Relaxed structures from a DFT study of an ordered monolayer of the silanetriol C11H26O3Si (O-H* + R-Si(OH)3 → O-Si(OH)2R* + H2O, R = undecyl) on hydroxylated α-Al2O3(0001), with 15.3 bridging OH per nm²

They can include metastable forms, forms that only their symmetry keeps from distorting, and reference structures, such as a clean host or a free molecule. Many lattices were held, and may come from another functional. Learned potentials proposed many of the starting structures, and made any amorphous part.

A free molecule (11 C, 26 H, 3 O and 1 Si atoms), relaxed in rev-vdW-DF2:
41
pbc="F F F"
O -1.082 -0.92 -6.891
Si -0.195 0.458 -6.673
O 0.796 0.502 -8.007
O -1.195 1.77 -6.581
C 0.732 0.438 -5.062
C -0.165 0.311 -3.82
C 0.625 0.254 -2.511
C -0.263 0.113 -1.275
C 0.518 0.043 0.037
C -0.377 -0.101 1.268
C 0.398 -0.181 2.583
C -0.504 -0.312 3.811
C 0.267 -0.399 5.128
C -0.634 -0.514 6.358
C 0.151 -0.603 7.666
H -0.83 -1.49 -7.635
H 1.35 1.286 -8.148
H -1.872 1.875 -7.269
H 1.34 1.36 -4.992
H 1.452 -0.4 -5.095
H -0.87 1.16 -3.786
H -0.786 -0.599 -3.906
H 1.242 1.168 -2.418
H 1.335 -0.593 -2.551
H -0.97 0.962 -1.234
H -0.885 -0.797 -1.377
H 1.14 0.951 0.142
H 1.225 -0.808 -0.003
H -1.004 -1.006 1.159
H -1.079 0.753 1.31
H 1.032 0.719 2.69
H 1.093 -1.041 2.547
H -1.143 -1.208 3.702
H -1.194 0.552 3.849
H 0.951 -1.269 5.095
H 0.914 0.492 5.233
H -1.314 0.357 6.39
H -1.282 -1.403 6.251
H -0.517 -0.679 8.537
H 0.811 -1.486 7.671
H 0.786 0.286 7.807

A free molecule (11 C, 26 H, 3 O and 1 Si atoms), relaxed in rev-vdW-DF2:
41
pbc="F F F"
O 0.917 1.423 -6.741
Si 0.152 -0.049 -6.73
O 1.211 -1.302 -6.936
O -0.834 -0.257 -8.039
C -0.753 -0.104 -5.101
C 0.154 -0.012 -3.863
C -0.618 -0.072 -2.544
C 0.278 0.017 -1.308
C -0.496 -0.056 0.007
C 0.393 0.034 1.247
C -0.386 -0.046 2.56
C 0.497 0.05 3.803
C -0.286 -0.028 5.113
C 0.593 0.072 6.36
C -0.205 -0.005 7.66
H 1.46 1.644 -7.515
H 1.967 -1.351 -6.331
H -1.537 0.396 -8.181
H -1.34 -1.039 -5.071
H -1.489 0.721 -5.079
H 0.739 0.924 -3.901
H 0.891 -0.838 -3.879
H -1.359 0.749 -2.521
H -1.202 -1.012 -2.507
H 0.854 0.961 -1.343
H 1.025 -0.798 -1.338
H -1.072 -1.001 0.039
H -1.245 0.758 0.036
H 0.965 0.981 1.219
H 1.145 -0.778 1.218
H -1.141 0.763 2.585
H -0.956 -0.994 2.588
H 1.251 -0.76 3.779
H 1.067 0.997 3.774
H -0.855 -0.977 5.144
H -1.041 0.78 5.135
H 1.162 1.019 6.328
H 1.346 -0.737 6.338
H 0.446 0.07 8.543
H -0.756 -0.956 7.73
H -0.944 0.81 7.718

A free molecule (11 C, 26 H, 3 O and 1 Si atoms), relaxed in rev-vdW-DF2:
41
pbc="F F F"
O -1.301 -1.281 -6.855
Si -0.26 -0.003 -6.708
O 0.901 0.004 -7.892
O -1.314 1.263 -6.851
C 0.684 -0.003 -5.101
C -0.206 -0.001 -3.848
C 0.587 -0.004 -2.54
C -0.297 -0.003 -1.294
C 0.495 -0.002 0.015
C -0.388 -0.004 1.262
C 0.404 0 2.57
C -0.479 0.002 3.818
C 0.313 0.003 5.126
C -0.569 0.006 6.375
C 0.237 0.012 7.674
H -0.922 -2.173 -6.855
H 0.605 0.003 -8.818
H -0.941 2.158 -6.858
H 1.355 -0.883 -5.09
H 1.357 0.875 -5.09
H -0.871 0.881 -3.867
H -0.877 -0.88 -3.868
H 1.256 0.877 -2.518
H 1.251 -0.89 -2.519
H -0.962 0.881 -1.319
H -0.963 -0.885 -1.317
H 1.162 -0.885 0.039
H 1.158 0.883 0.039
H -1.057 0.877 1.238
H -1.051 -0.89 1.24
H 1.071 -0.882 2.596
H 1.068 0.885 2.592
H -1.145 0.886 3.794
H -1.145 -0.882 3.795
H 0.979 0.886 5.148
H 0.978 -0.881 5.152
H -1.234 0.887 6.347
H -1.233 -0.878 6.353
H 0.886 -0.876 7.741
H -0.417 0.014 8.559
H 0.885 0.901 7.734

A slab (7 Al, 11 C, 27 H, 14 O and 1 Si atoms), relaxed in rev-vdW-DF2 with the first 5 atoms held:
60
Lattice="4.4914 -1.5559 0 -0.8983 4.6676 0 0 0 42" pbc="T T F"
Al 0.001 0 1
O 2.917 -0.966 1.137
O 1.299 1.069 1.137
O 3.871 1.453 1.137
Al 0.899 2.593 2.002
Al 2.695 0.519 2.3
O -0.215 1.625 3.306
O 2.297 2.11 3.304
O 0.612 4.048 3.288
Al 0.001 0 4.19
Al 0.899 2.596 4.633
O 3.082 -1.059 5.492
O 1.112 0.941 5.517
O -0.605 3.254 5.503
Al 2.713 0.543 6.397
Al 3.586 3.111 6.822
O 4.07 0.042 7.541
H 1.406 2.257 7.458
O 2.354 2 7.573
O 1.365 -0.383 7.967
H 3.841 0.177 8.504
H 1.878 2.123 9.23
Si 0.76 4.044 9.575
O 3.014 0.334 9.852
O 1.213 2.493 9.869
H 3.61 0.036 10.564
H 3.11 2.526 10.939
C -0.348 4.435 11.042
H 0.563 0.864 11.141
H 0.389 2.773 12.274
C 0.266 3.87 12.339
H 2.188 -0.395 12.484
H 2.931 2.155 13.494
H 0.121 0.626 13.596
C -0.571 4.205 13.576
H 0.364 2.721 14.849
C 0.111 3.8 14.882
H 1.979 -0.336 14.962
H 4.362 -1.073 16.133
H 2.824 1.947 16.085
C -0.724 4.085 16.129
H 0.335 2.706 17.421
C 0.015 3.767 17.428
H 1.849 -0.307 17.466
H 4.243 -1.127 18.682
H 2.761 1.873 18.666
C 3.684 2.485 18.687
H 1.779 -0.286 19.995
H 0.306 2.71 19.982
C -0.04 3.764 19.979
H 4.174 -1.14 21.229
H 2.728 1.848 21.24
C 3.638 2.48 21.243
H 1.736 -0.241 22.528
H 0.298 2.747 22.543
C -0.068 3.791 22.532
H 4.144 -1.115 23.813
H 2.719 1.855 23.843
C 3.606 2.51 23.794
H -0.293 3.898 24.707

A slab (7 Al, 11 C, 27 H, 14 O and 1 Si atoms), relaxed in rev-vdW-DF2 with the first 5 atoms held:
60
Lattice="4.4914 -1.5559 0 -0.8983 4.6676 0 0 0 42" pbc="T T F"
Al 0.001 0 1
O 2.917 -0.966 1.137
O 1.299 1.069 1.137
O 3.871 1.453 1.137
Al 0.899 2.593 2.002
Al 2.696 0.52 2.3
O -0.217 1.625 3.303
O 2.301 2.113 3.29
O 0.618 4.044 3.307
Al 0.001 0.001 4.186
Al 0.901 2.593 4.636
O 1.135 0.97 5.498
O 3.851 1.673 5.512
O 2.223 3.568 5.503
Al 2.705 0.5 6.421
Al 0.006 0 6.8
O 1.587 -0.447 7.534
H 0.337 2.314 7.486
O 4.141 0.054 7.588
O 2.578 2.071 7.923
H 1.85 -0.502 8.492
H 0.166 1.275 9.175
Si 2.217 2.066 9.541
O 0.905 1.121 9.824
O 1.738 3.654 9.809
H 1.137 3.791 10.564
H 3.94 0.772 10.857
C 3.335 1.675 11.001
H -0.494 4.101 11.128
H 1.718 0.778 12.188
C 2.518 1.532 12.303
H 1.994 2.481 12.537
H 3.861 0.154 13.288
C 3.399 1.141 13.493
H -0.251 3.412 13.58
H 1.769 0.411 14.717
C 2.639 1.09 14.817
H 2.214 2.09 15.034
H 3.885 -0.381 15.806
C 3.497 0.639 15.999
H -0.102 2.847 16.075
H 1.845 0.012 17.252
C 2.744 0.657 17.329
H 2.362 1.681 17.518
H 3.961 -0.823 18.338
C 3.588 0.205 18.52
H 0.001 2.399 18.592
H 1.93 -0.396 19.776
C 2.832 0.245 19.847
H 2.456 1.273 20.023
H 4.065 -1.217 20.863
C 3.671 -0.197 21.045
H 0.071 2.014 21.128
H 1.12 3.826 22.277
C 2.902 -0.18 22.365
H 2.499 0.835 22.541
H 3.261 3.042 23.409
C 3.75 -0.613 23.561
H 0.114 1.624 23.708
H 3.164 -0.624 24.494

A slab (7 Al, 11 C, 27 H, 14 O and 1 Si atoms), relaxed in rev-vdW-DF2 with the first 5 atoms held:
60
Lattice="4.4914 -1.5559 0 -0.8983 4.6676 0 0 0 42" pbc="T T F"
Al 0.001 0 1
O 2.917 -0.966 1.137
O 1.299 1.069 1.137
O 3.871 1.453 1.137
Al 0.899 2.593 2.002
Al 2.694 0.519 2.3
O -0.216 1.626 3.307
O 2.296 2.109 3.304
O 0.611 4.048 3.288
Al 0 0.001 4.187
Al 0.899 2.595 4.635
O 3.081 -1.056 5.489
O 1.114 0.94 5.517
O -0.606 3.252 5.505
Al 2.713 0.549 6.405
Al 3.587 3.11 6.811
O 4.072 0.044 7.543
H 1.408 2.303 7.504
O 2.352 2.015 7.582
O 1.356 -0.425 7.975
H 3.835 -0.027 8.51
H 1.892 1.997 9.304
Si 1.517 -0.139 9.598
O 3.13 -0.546 9.839
O 1.365 1.461 9.947
H 3.572 -0.133 10.604
H 3.14 2.143 10.976
H 0.136 2.713 11.141
C -0.26 3.736 11.063
H 0.778 0.874 12.311
C 1.027 -0.202 12.367
H 2.126 -0.24 12.515
H 2.842 2.431 13.508
H -0.372 2.769 13.623
C -0.551 3.863 13.599
C 0.835 -0.185 14.908
H 0.7 0.915 14.868
H 1.928 -0.349 14.999
H 2.643 2.583 16.087
H 3.828 1.273 16.171
C 3.73 2.377 16.151
H 0.598 0.95 17.432
H 1.778 -0.363 17.51
C 0.691 -0.154 17.453
H 3.683 1.311 18.724
C 3.6 2.416 18.708
H 2.514 2.635 18.66
H 1.673 -0.334 20.04
C 0.585 -0.124 20.002
H 0.493 0.98 19.989
H 2.424 2.646 21.227
H 3.608 1.335 21.279
C 3.513 2.439 21.264
H 0.394 1.006 22.539
H 1.591 -0.29 22.58
C 0.502 -0.096 22.554
C 3.44 2.451 23.814
H 2.356 2.659 23.825
H 3.566 1.356 23.869
H -0.616 4.44 24.728

A slab (7 Al, 3 H and 12 O atoms), relaxed in rev-vdW-DF2 with the first 5 atoms held:
22
Lattice="4.4914 -1.5559 0 -0.8983 4.6676 0 0 0 42" pbc="T T F"
Al 0.001 0 1
O 2.917 -0.966 1.137
O 1.299 1.069 1.137
O 3.871 1.453 1.137
Al 0.899 2.593 2.002
Al 2.695 0.519 2.301
O -0.218 1.622 3.3
O 2.297 2.113 3.297
O 0.616 4.045 3.298
Al -0.898 4.666 4.181
Al 0.895 2.593 4.64
O 1.113 0.963 5.506
O 3.866 1.675 5.502
O 2.203 3.59 5.507
Al 2.696 0.517 6.434
Al 4.468 -1.535 6.779
O 1.523 -0.473 7.624
O 4.075 -0.005 7.691
O 2.433 2 7.673
H 0.349 2.175 7.713
H 1.708 -0.235 8.546
H 2.832 1.704 8.51

A slab (21 Al, 22 C, 57 H, 40 O and 2 Si atoms), relaxed in rev-vdW-DF2 with the first 15 atoms held:
142
Lattice="2.6948 7.7793 0 -5.3896 6.2234 0 0 0 42" pbc="T T F"
Al -0.897 4.668 1
Al -5.389 6.224 1
Al -1.796 9.335 1
O -0.621 3.009 1.137
O -2.472 5.258 1.137
O 0.401 5.737 1.137
O -4.091 7.293 1.137
O -1.519 7.677 1.137
O 1.121 8.369 1.137
O -3.37 9.925 1.137
O -0.498 10.404 1.137
O -2.417 12.344 1.137
Al 0.899 2.594 2.002
Al -3.592 4.149 2.002
Al 0.001 7.261 2.002
Al -1.795 2.077 2.299
Al 1.797 5.187 2.3
Al -2.693 6.741 2.299
O -0.223 1.628 3.3
O -2.191 3.671 3.299
O 0.615 4.047 3.308
O -3.873 5.596 3.301
O -1.113 6.289 3.305
O 1.401 6.782 3.297
O -3.091 8.337 3.285
O -0.279 8.712 3.296
O -2.01 10.959 3.299
Al -0.9 4.668 4.193
Al -5.386 6.229 4.177
Al -1.796 9.332 4.161
Al 0.891 2.596 4.644
Al -3.586 4.144 4.643
Al 0.007 7.263 4.64
O -0.631 3.238 5.532
O -2.276 5.139 5.521
O 0.223 5.644 5.526
O -4.27 7.182 5.468
O -1.522 7.888 5.493
O 1.301 8.248 5.523
O -3.17 9.812 5.484
O -0.648 10.296 5.509
O -2.439 12.558 5.5
Al -2.703 6.742 6.429
Al -3.587 11.404 6.424
Al -1.772 2.066 6.503
Al -1.78 9.32 6.729
Al -0.902 4.678 6.805
Al 2.679 7.778 6.766
O -3.825 5.749 7.547
O -0.37 1.54 7.633
O 0.679 4.245 7.598
O -2.962 8.257 7.641
O -2.125 10.9 7.577
H -1.403 11.582 7.563
H 0.391 2.163 7.678
O -1.293 6.242 7.702
H -0.559 6.906 7.728
O -0.269 8.873 7.652
O -1.942 3.572 7.858
O 1.658 6.707 7.872
H -3.923 6.003 8.495
H 0.869 4.338 8.551
H -2.716 8.02 8.552
H -0.278 9.193 8.584
H -2.69 10.932 8.961
H -1.948 5.739 9.282
Si -1.946 3.567 9.535
Si 1.896 6.633 9.525
O -3.122 11.249 9.838
H -0.022 2.089 9.918
O -2.307 5.133 9.993
O -4.87 6.011 9.954
O -0.456 10.345 10.076
H 0.388 3.778 10.235
H -0.482 6.953 10.221
H -1.374 10.681 10.221
H -4.046 5.581 10.299
C -0.393 3.012 10.39
C 0.51 7.177 10.644
H 0.569 8.276 10.709
H -4.101 7.798 11.814
C -0.481 2.776 11.912
H 0.205 5.531 12.032
H -2.735 12.128 11.973
H -1.191 1.958 12.132
C 0.606 6.559 12.066
H -3.788 9.479 12.251
H -0.873 3.669 12.436
C -4.478 8.632 12.437
C 2.022 6.504 12.649
H -0.06 7.124 12.745
H 2.467 7.515 12.663
H -2.823 6.792 13.485
H -1.597 10.819 13.489
C -4.387 8.213 13.904
H -2.229 8.368 14.013
C -3.251 12.087 14.035
H 0.216 1.245 14.134
H -3.8 4.613 14.121
H 1.426 5.021 14.119
C -3.014 7.61 14.209
C -1.829 11.567 14.274
H 0.806 2.853 14.57
H 1.854 6.584 14.825
H -0.086 9.524 15.011
H -1.369 5.582 15.069
H -2.13 3.286 15.578
C -2.845 7.06 15.624
H -0.681 7.112 15.619
C -1.599 10.936 15.644
H -3.655 6.334 15.835
C -1.489 6.383 15.827
H -2.373 10.167 15.831
C -0.213 10.304 15.789
H -2.969 7.876 16.362
H -1.737 11.702 16.433
H 1.503 8.231 16.538
H 0.166 4.302 16.628
H -0.496 1.977 17.093
C -1.29 5.79 17.221
H 0.875 5.823 17.178
C 0.033 9.691 17.167
C 1.4 9.021 17.309
H -2.101 5.066 17.432
C 0.064 5.1 17.391
H -0.761 8.95 17.384
H -0.071 10.478 17.941
H -1.394 6.59 17.981
H -2.285 13.145 18.078
H -3.635 9.232 18.184
H -4.27 6.883 18.669
C 1.631 8.408 18.692
C 0.275 4.497 18.78
C -5.093 6.168 18.827
H -2.931 10.749 18.784
H 0.825 7.68 18.902
C -3.757 10.034 18.932
H -0.536 3.773 18.987
H -1.161 1.419 19.459
H 0.173 5.293 19.541
H -2.266 13.496 19.823
H -3.637 9.581 19.929

A slab (21 Al, 22 C, 57 H, 40 O and 2 Si atoms), relaxed in rev-vdW-DF2 with the first 15 atoms held:
142
Lattice="1.7966 12.4468 0 -4.4914 1.5559 0 0 0 42" pbc="T T F"
Al -4.49 1.556 1
Al -0.897 4.668 1
Al -1.796 9.335 1
O -1.574 0.59 1.137
O -3.192 2.625 1.137
O -0.621 3.009 1.137
O -2.472 5.258 1.137
O 0.401 5.737 1.137
O -1.519 7.677 1.137
O 1.121 8.369 1.137
O -0.498 10.404 1.137
O -2.417 12.344 1.137
Al -3.592 4.149 2.002
Al 0.001 7.261 2.002
Al -0.897 11.929 2.002
Al -1.795 2.077 2.303
Al -2.695 6.741 2.301
Al 0.9 9.854 2.297
O -0.211 1.622 3.305
O -2.193 3.666 3.294
O -3.874 5.597 3.303
O -1.119 6.292 3.293
O -3.094 8.344 3.297
O -0.279 8.716 3.3
O -2.014 10.958 3.294
O 0.503 11.444 3.299
O -1.18 13.38 3.301
Al -4.49 1.556 4.182
Al -0.899 4.666 4.176
Al -1.795 9.34 4.175
Al -0.006 7.264 4.635
Al -0.89 11.933 4.635
Al -3.593 4.142 4.656
O -1.366 0.48 5.492
O -3.338 2.517 5.53
O -0.642 3.219 5.516
O -2.273 5.136 5.503
O 0.215 5.629 5.475
O -1.531 7.903 5.489
O -3.193 9.832 5.526
O -0.713 10.301 5.504
O -2.41 12.537 5.512
Al -2.697 6.739 6.416
Al 0.859 9.861 6.432
Al -1.752 2.066 6.5
Al -4.445 1.55 6.766
Al -0.903 4.672 6.771
Al -1.837 9.346 6.775
O -3.83 5.785 7.533
H -0.84 12.581 7.507
O -1.262 6.259 7.647
H -0.488 6.879 7.6
O -2.986 8.215 7.634
O -0.295 8.878 7.613
O 0.62 11.364 7.563
O -2.911 1.075 7.663
O -0.366 1.506 7.662
H -4.136 3.723 7.712
O -2.234 10.801 7.836
O -1.951 3.58 7.87
H -3.696 5.543 8.48
H -2.712 7.872 8.502
H -0.134 9.153 8.536
H 0.652 11.162 8.522
H -0.92 5.693 9.269
H -0.939 12.798 9.335
Si -1.982 3.813 9.517
Si -2.143 10.921 9.474
O -3.482 4.526 9.778
O 0.858 9.997 9.885
O -0.982 11.999 9.925
O -0.884 4.981 9.965
H -1.39 8.573 9.988
H -1.363 1.535 10.3
H -3.579 5.135 10.533
C -1.902 9.386 10.533
H 0.585 6.931 10.552
H 0.735 10.688 10.562
H -3.881 1.736 10.834
C -1.814 2.428 10.759
C -3.123 8.804 11.263
H -1.167 9.688 11.304
C -3.099 2.085 11.534
H -1.055 2.787 11.481
H -2.246 6.837 11.469
H 0.904 8.024 11.9
H -3.517 2.996 12.002
C -2.701 7.609 12.124
H -0.484 12.645 12.169
H -0.154 5.121 12.277
H 1.449 11.054 12.417
C -2.861 1.025 12.611
H -1.882 7.929 12.802
C 0.669 5.423 12.951
H -2.848 5.046 13.089
C -2.342 12.9 13.227
H -2.229 1.455 13.411
H -1.564 10.904 13.496
H 0.24 6.182 13.634
H -0.735 3.164 13.819
C -3.341 5.776 13.765
H 1.618 12.122 13.808
H 0.435 9.253 13.94
C -2.077 11.677 14.104
C 0.034 3.516 14.535
H -2.551 6.099 14.472
H -3.435 3.171 14.723
C 1.162 9.517 14.736
H -2.545 9.067 14.944
H -1.361 11.95 14.904
H -0.48 4.246 15.19
H -1.336 1.228 15.389
C -3.968 3.891 15.375
H 0.659 10.279 15.361
H -0.51 7.391 15.487
C -3.028 9.835 15.58
C -0.598 1.611 16.121
H -3.214 4.248 16.104
C 0.234 7.675 16.258
H -2.278 10.096 16.353
H -2.239 13.737 16.36
H -3.394 7.261 16.504
H -1.15 2.335 16.751
H -0.258 8.446 16.883
C -0.108 0.452 16.989
H -1.36 5.493 16.968
H -0.176 11.806 16.957
C 0.567 6.457 17.12
H -3.875 2.387 17.737
C 0.556 12.163 17.707
C -0.657 5.806 17.764
H -3.21 8.312 17.912
H -2.908 11.805 17.927
H 0.252 3.845 18.064
H 0.005 12.877 18.346
H -1.2 6.559 18.365
C 1.042 10.983 18.549
C -0.302 4.605 18.64
H 0.203 10.458 19.035
H -1.202 4.123 19.054
H -2.759 12.874 19.34
H 0.336 4.908 19.486

A slab (21 Al, 22 C, 57 H, 40 O and 2 Si atoms), relaxed in rev-vdW-DF2 with the first 15 atoms held:
142
Lattice="2.6948 7.7793 0 -5.3896 6.2234 0 0 0 42" pbc="T T F"
Al -0.897 4.668 1
Al -5.389 6.224 1
Al -1.796 9.335 1
O -0.621 3.009 1.137
O -2.472 5.258 1.137
O 0.401 5.737 1.137
O -4.091 7.293 1.137
O -1.519 7.677 1.137
O 1.121 8.369 1.137
O -3.37 9.925 1.137
O -0.498 10.404 1.137
O -2.417 12.344 1.137
Al 0.899 2.594 2.002
Al -3.592 4.149 2.002
Al 0.001 7.261 2.002
Al -1.795 2.077 2.299
Al 1.797 5.188 2.299
Al -2.693 6.741 2.299
O -0.222 1.628 3.299
O -2.189 3.67 3.298
O 0.615 4.048 3.31
O -3.872 5.597 3.3
O -1.113 6.289 3.307
O 1.4 6.782 3.295
O -3.091 8.338 3.287
O -0.281 8.711 3.297
O -2.01 10.958 3.299
Al 0.002 0.006 4.173
Al -0.898 4.667 4.197
Al -1.797 9.334 4.161
Al 0.892 2.598 4.641
Al -3.583 4.141 4.64
Al 0.005 7.262 4.641
O -0.624 3.232 5.535
O -2.272 5.134 5.516
O 0.223 5.65 5.534
O -4.271 7.185 5.471
O -1.528 7.891 5.5
O 1.3 8.245 5.52
O -3.175 9.81 5.496
O -0.644 10.293 5.504
O -2.438 12.556 5.492
Al -2.704 6.733 6.415
Al -3.581 11.417 6.441
Al -1.766 2.068 6.504
Al -1.77 9.327 6.727
Al -0.892 4.678 6.811
Al 2.673 7.749 6.758
O -3.82 5.757 7.537
O -0.378 1.501 7.641
O -2.122 10.894 7.572
H -1.397 11.569 7.585
H 0.477 1.975 7.677
O 0.681 4.355 7.657
O -1.306 6.265 7.683
H -0.559 6.913 7.724
O -3.007 8.304 7.674
O -0.27 8.874 7.656
O -1.921 3.563 7.848
O 1.672 6.694 7.87
H 1.023 3.526 8.033
H -3.929 5.98 8.497
H -2.705 8.017 8.558
H -0.275 9.21 8.586
H -2.726 10.89 9.021
H -1.925 5.741 9.286
Si -1.899 3.569 9.532
Si 1.916 6.61 9.525
H 0.031 2.1 9.904
O -4.862 6.044 9.913
O -3.002 11.277 9.912
O -2.283 5.128 9.987
O -0.406 10.338 10.066
H 0.437 3.809 10.153
H -0.461 6.904 10.234
H -1.318 10.705 10.212
H -4.075 5.616 10.331
C -0.326 3.038 10.359
C 0.53 7.161 10.64
H 0.569 8.263 10.676
H -4.004 7.851 11.794
C -0.391 2.821 11.884
H -2.666 12.228 11.985
H -1.094 2.001 12.123
H 0.286 5.541 12.066
C 0.652 6.582 12.075
H -3.699 9.541 12.199
H -0.784 3.718 12.402
C -4.383 8.695 12.404
C 2.071 6.588 12.654
H -0.029 7.142 12.743
H 2.477 7.614 12.659
H -2.697 6.9 13.481
H -1.5 10.953 13.493
C -4.285 8.3 13.878
H -2.13 8.491 13.995
C -3.178 12.186 14.045
H 0.33 1.324 14.12
H -3.733 4.755 14.128
H 1.518 5.105 14.139
C -2.903 7.723 14.196
C -1.746 11.695 14.28
H 0.894 2.948 14.529
H 1.917 6.682 14.832
H 0.026 9.672 15.009
H -1.243 5.722 15.075
H -2.035 3.44 15.581
C -2.735 7.188 15.616
H -0.571 7.26 15.624
C -1.503 11.064 15.649
H -3.539 6.457 15.832
C -1.374 6.524 15.829
H -2.266 10.284 15.834
C -0.108 10.449 15.789
H -2.868 8.009 16.347
H -1.651 11.824 16.44
H 1.623 8.387 16.529
H 0.289 4.455 16.635
H -0.385 2.136 17.088
C -1.176 5.935 17.226
H 0.989 5.978 17.189
C 0.145 9.834 17.166
C -1.178 1.394 17.304
H -1.984 5.208 17.436
C 0.181 5.251 17.399
H -0.643 9.087 17.383
H 0.036 10.618 17.942
H -1.284 6.736 17.984
H -2.149 13.311 18.062
H -3.505 9.397 18.188
H -4.147 7.051 18.659
C 1.754 8.557 18.684
C 0.391 4.646 18.788
C -4.964 6.329 18.815
H -2.816 10.915 18.8
H 0.955 7.822 18.893
C -3.636 10.193 18.941
H -0.414 3.916 18.99
H -1.043 1.565 19.455
H 0.282 5.439 19.55
H -4.826 5.873 19.808
H -3.516 9.735 19.935
